Relaxed surfaces of Li2Mg2Al2Hg3S9 (Cm)

Miller indices refer to the conventional cell with roughly a = 13.1 Å, b = 11.9 Å, c = 5.6 Å, beta = 115.2°. A slab's termination, or an adsorbate's site, needn't be the most stable one. Unless it was free, the lattice is the bulk crystal's, which may come from another functional.

A (010) slab (4 Al, 6 Hg, 4 Li, 4 Mg and 18 S atoms), relaxed in r2SCAN+rVV10:
36
Lattice="5.6665 0 0 -0.0383 11.76 0 0 0 24.6966" pbc="T T F"
S 4.058 7.787 6.988
S 4.472 0.167 7.43
S 4.43 3.899 7.428
Li 3.035 2.009 7.757
Mg 3.061 5.776 7.778
Hg 3.096 9.927 7.811
Hg 5.285 7.794 9.149
Al 5.598 0.124 9.337
Al 5.586 3.832 9.304
S 1.25 1.982 9.412
S 1.294 5.698 9.432
S 1.155 9.951 9.419
S 4.213 3.901 11.117
S 4.317 0.076 11.211
Li 2.8 1.946 11.3
Mg 2.762 5.843 11.44
S 4.25 7.735 11.422
Hg 2.78 9.757 11.494
Hg 5.632 3.877 13.203
S 1.436 1.855 13.274
Mg 5.576 11.723 13.257
Li 5.614 7.826 13.397
S 1.465 5.956 13.486
S 1.361 9.781 13.579
S 4.008 4.071 15.277
S 4.064 7.862 15.285
S 4.108 11.578 15.265
Al 2.746 6.004 15.359
Al 2.733 9.712 15.393
Hg 2.471 1.914 15.548
Hg 0.282 4.047 16.886
Li 0.182 7.889 16.939
Mg 0.208 11.656 16.918
S 1.62 6.047 17.267
S 1.578 9.779 17.269
S 1.244 1.907 17.709

A (110) slab (8 Al, 12 Hg, 8 Li, 8 Mg and 36 S atoms), relaxed in r2SCAN+rVV10 with the first 38 atoms held:
72
Lattice="5.6665 0 0 -0.0383 16.7481 0 0 0 31.1022" pbc="T T F"
S 1.26 1.397 11.405
S 1.541 7.111 11.357
S 4.074 9.771 11.405
S 4.355 15.485 11.357
S 4.277 4.02 11.525
S 1.424 12.394 11.525
Li 2.876 0.074 12.67
Al 5.653 2.722 12.749
Mg 2.816 5.543 12.74
Li 0.024 8.448 12.67
Al 2.8 11.096 12.749
Mg 5.63 13.917 12.74
S 4.277 1.48 14.03
S 1.372 4.002 14.047
S 4.279 7.02 13.964
S 1.424 9.854 14.03
S 4.186 12.376 14.047
S 1.427 15.395 13.964
Hg 5.307 5.483 15.548
Hg 2.82 8.338 15.533
Hg 2.454 13.857 15.548
Hg -0.033 16.712 15.533
Mg 2.816 2.674 15.569
Mg 5.63 11.048 15.569
S 1.541 1.27 17.117
S 4.279 3.877 17.064
S 1.259 7.002 17.089
S 4.355 9.644 17.117
S 1.427 12.252 17.064
S 4.073 15.377 17.089
Hg 2.82 5.428 18.403
Al 5.628 8.323 18.428
Hg 5.634 13.802 18.403
Al 2.776 16.697 18.428
Li 0.024 2.563 18.473
Li 2.838 10.937 18.473
S 4.355 6.994 19.73
S 1.503 15.368 19.73
Mg 0.103 2.726 8.288
Hg -0.002 13.992 8.283
S 1.757 4.267 8.42
Hg 0.004 8.422 8.413
S 4.114 12.285 8.351
S 4.223 1.111 8.715
S 3.923 6.93 8.731
S 1.769 9.886 8.684
S 1.491 15.735 8.729
Li 2.862 2.712 10.007
Hg 0.184 5.376 9.994
Li 5.64 11.141 9.982
Hg 2.932 13.803 9.998
Al 5.656 0.055 10.062
Al 2.82 8.432 10.068
S 1.34 9.551 19.738
S 4.12 1.163 19.826
S 1.455 3.885 19.922
S 4.351 12.157 19.851
Mg 2.822 13.739 20.828
Al 2.832 2.543 21.119
Al 0.136 10.858 21.128
Mg 0.048 5.515 21.152
Li -0.021 16.561 21.228
Li 2.848 8.407 21.385
S 1.355 12.407 22.244
S 4.369 3.712 22.35
S 1.438 1.411 22.53
S 4.504 9.847 22.6
S 1.169 7.016 22.712
S 4.326 14.542 22.667
Hg 2.781 5.391 22.802
Hg 2.789 16.3 22.815
Mg 3.613 11.99 22.938

A (53-2) slab (12 Al, 18 Hg, 12 Li, 12 Mg and 54 S atoms), relaxed in r2SCAN+rVV10 with the first 36 atoms held:
108
Lattice="11.9456 0 0 0.1362 16.7476 0 0 0 24.7093" pbc="T T F"
Hg 6.189 2.834 11.132
S 3.916 4.337 11.273
Li 1.916 8.284 11.339
S 3.844 9.694 11.271
S 3.946 15.233 11.307
S 0.217 15.353 11.292
Mg 1.955 2.816 11.356
Hg 9.964 2.852 11.425
Al 10.039 8.331 11.43
Hg 5.972 8.355 11.369
S 8.188 9.669 11.383
Al 2.054 14.01 11.36
Mg 6.055 14.019 11.383
S 0.076 4.357 11.51
S 7.999 4.422 11.49
S 11.873 9.642 11.464
Li 10.083 14.091 11.497
S 8.063 15.404 11.591
Hg 4.236 11.231 13.118
S 1.755 1.343 13.257
Al 11.911 5.659 13.346
S 1.857 6.882 13.293
S 10.074 7.002 13.278
Mg 11.948 11.212 13.342
S 1.963 12.734 13.259
Li 11.909 16.681 13.325
Hg 3.883 0.004 13.355
S 6.099 1.318 13.369
Mg 3.966 5.668 13.369
Hg 8.012 11.249 13.411
Al 8.087 16.727 13.416
S 9.784 1.291 13.451
Li 7.994 5.74 13.483
S 6.047 12.819 13.476
S 10.069 12.753 13.496
S 5.974 7.053 13.577
S 0.254 4.68 6.98
S 7.936 9.599 6.982
Hg 9.986 4.024 7.248
S 4.266 15.235 7.184
S 7.693 4.419 7.312
S 0.368 9.691 7.303
S 7.984 15.242 7.273
S 3.955 9.799 7.376
S 3.893 4.301 7.536
S 0.144 15.538 7.502
Li 5.924 8.473 7.564
Li 2.17 14.265 7.637
Hg 10.071 8.704 7.709
Mg 5.851 2.995 7.816
Al 6.062 14.344 7.849
Mg 10.106 14.33 7.894
Hg 1.536 2.975 7.987
Al 2.214 8.704 7.999
Hg 8.263 11.069 8.878
Li 4.039 16.5 9.202
S 5.83 1.181 9.32
S 10.24 1.401 9.31
Al 3.984 5.579 9.349
S 2.123 6.947 9.326
S 5.828 6.865 9.306
S 6.1 12.651 9.324
Hg 8.119 0.078 9.415
Li 0.062 5.662 9.374
Mg 7.923 5.659 9.422
Mg 4.075 11.2 9.363
Al 0.162 16.656 9.408
S 1.947 1.181 9.497
Hg 0.146 11.213 9.452
S 2.171 12.725 9.505
S 10.004 6.987 9.595
S 10.02 12.646 9.563
S 11.738 4.341 15.189
S 11.793 9.692 15.22
S 11.927 15.215 15.214
Hg 1.981 2.775 15.304
S 3.991 9.651 15.32
S 8.191 15.444 15.293
Mg 9.775 2.828 15.423
S 3.896 4.367 15.385
Al 5.888 8.424 15.385
Li 9.844 8.354 15.417
S 7.797 9.65 15.431
Al 9.986 14.027 15.361
S 7.855 4.342 15.451
Mg 2.072 13.999 15.451
S 4.083 15.374 15.536
Hg 5.777 2.76 15.637
Hg 1.809 8.056 15.648
Li 6.167 14.099 15.649
Hg 11.486 0.299 16.791
Al 7.862 6.081 16.792
Hg 0.288 11.498 16.751
Al 3.843 0.359 16.902
Hg 4.304 11.584 16.907
Mg 7.971 11.533 16.953
Mg 11.751 5.88 17.086
Li 7.961 0.277 17.189
Li 3.838 5.848 17.244
S 5.969 7.116 17.236
S 9.97 12.824 17.225
S 1.962 1.319 17.441
S 9.679 7.002 17.472
S 2.143 12.777 17.532
S 5.737 1.191 17.576
S 9.808 1.771 17.569
S 6.185 12.828 17.686
S 1.808 6.884 17.778

A (132) slab (12 Al, 18 Hg, 12 Li, 12 Mg and 54 S atoms), relaxed in r2SCAN+rVV10 with the first 36 atoms held:
108
Lattice="11.9183 0 0 -0.1911 16.7471 0 0 0 24.681" pbc="T T F"
Hg 10.065 2.766 11.141
S 7.845 1.225 11.185
S 3.897 6.908 11.24
Hg 5.796 2.779 11.343
Al 5.729 8.258 11.313
S 3.612 12.657 11.288
S 7.604 12.722 11.329
Li 5.596 14.017 11.315
Mg 1.892 2.743 11.389
S 7.568 6.955 11.354
Hg 9.761 8.282 11.4
S -0.125 12.639 11.434
Al 1.76 13.937 11.381
Mg 9.683 13.946 11.363
S 0.005 1.247 11.549
S 3.786 1.194 11.481
S 11.825 6.787 11.492
Li 1.845 8.211 11.473
Hg 7.953 11.123 13.132
S 5.733 9.582 13.175
S 1.785 15.265 13.23
S 1.692 4.267 13.278
S 5.683 4.332 13.32
Li 3.676 5.627 13.306
Hg 3.684 11.136 13.334
S 5.457 15.312 13.344
Al 3.617 16.615 13.303
S 9.873 4.248 13.424
Al 11.758 5.547 13.372
Mg 7.763 5.555 13.353
Mg 11.699 11.1 13.38
Hg 7.649 16.639 13.39
S 1.674 9.551 13.471
S 9.812 9.604 13.54
S 9.713 15.144 13.482
Li 11.652 16.568 13.464
S 11.737 12.873 6.916
S 0.003 1.236 7.07
S 7.618 12.631 7.135
S 4.029 0.981 7.203
S 7.928 7.1 7.223
S 3.865 6.644 7.391
S 11.65 7.033 7.427
S 3.976 12.574 7.431
S 7.892 1.148 7.464
Li 9.656 13.858 7.486
Li 5.838 8.067 7.602
Mg 1.868 13.753 7.669
Hg 2.156 2.34 7.774
Mg 5.836 2.336 7.779
Hg 10.051 2.54 7.841
Al 9.724 7.995 7.889
Al 5.862 13.606 7.913
Hg 2.042 8.061 8.088
Hg 0.037 11.376 8.762
S 5.717 4.255 9.225
Li 7.625 5.761 9.182
S 9.82 9.773 9.245
Hg 11.891 0.037 9.314
S 9.623 4.41 9.345
Al 3.897 5.583 9.347
Hg 7.672 11.22 9.262
S 5.828 15.336 9.288
Al 7.725 16.644 9.314
S 1.968 4.273 9.44
Mg 11.752 5.566 9.367
Mg 3.782 11.11 9.426
S 9.546 15.337 9.372
Li 3.759 16.662 9.371
S 5.678 9.582 9.479
S 1.837 15.227 9.537
S 1.739 9.85 9.691
S 3.689 1.101 15.21
Hg 5.709 2.651 15.21
S 11.757 6.849 15.221
S 3.525 6.959 15.272
Al 1.648 8.228 15.313
S 11.531 12.653 15.278
Al 9.615 13.88 15.347
S 11.715 1.278 15.407
S 7.86 1.388 15.392
S 7.739 6.804 15.446
S 7.744 12.592 15.428
S 3.643 12.681 15.353
Li 1.633 13.965 15.373
Mg 9.789 2.802 15.461
Hg 5.662 8.346 15.506
Mg 5.684 14.01 15.45
Hg 1.902 2.971 15.553
Li 9.719 8.178 15.612
Al 11.484 16.312 16.736
Al 7.66 5.095 16.845
Hg 3.575 10.73 16.842
Hg 11.23 10.746 16.803
Mg 3.669 5.302 17.015
Mg 7.688 10.759 17.049
Li 7.58 16.59 17.139
Li 11.683 5.351 17.171
S 1.522 9.385 17.229
S 9.63 15.205 17.173
Hg 3.549 15.822 17.253
S 9.543 4.212 17.415
S 5.767 4.205 17.457
S 1.251 15.208 17.527
S 5.783 15.174 17.543
S 5.664 9.651 17.63
S 1.747 4.142 17.675
S 9.491 9.41 17.696
